Relaxed structures from a DFT study of gaseous FeH2(CO)2; name: dicarbonyldihydridoiron

They can include metastable forms and fragments. An ion may have rearranged or come apart. Learned potentials proposed many of the starting structures.

The neutral form of FeH2(CO)2 (2 C, 1 Fe, 2 H and 2 O atoms, triplet), relaxed in ωB97X-D3(BJ):
7
pbc="F F F"
Fe 0 0 -0.002
H 1.556 -0.142 0.254
H -1.555 0.144 -0.261
C 0.085 1.776 0.462
O 0.137 2.869 0.75
C -0.085 -1.776 -0.461
O -0.139 -2.871 -0.743

The cation of FeH2(CO)2 (2 C, 1 Fe, 2 H and 2 O atoms, charge +1, quartet), relaxed in ωB97X-D3(BJ):
7
pbc="F F F"
Fe -0.254 -0.972 0.286
H 0.896 2.314 0.27
H 0.413 2.487 -1.55
C 0.47 1.875 -0.642
O 0.062 0.728 -0.665
C -0.669 -2.703 0.957
O -0.917 -3.728 1.344

The anion of FeH2(CO)2 (2 C, 1 Fe, 2 H and 2 O atoms, charge -1, doublet), relaxed in ωB97X-D3(BJ):
7
pbc="F F F"
Fe -0.148 0.48 -0.079
H -1.3 1.26 -0.854
H 0.312 1.95 0.327
C -0.856 -1.02 -0.664
O -1.331 -2.006 -1.056
C 1.21 -0.133 0.854
O 2.112 -0.53 1.472
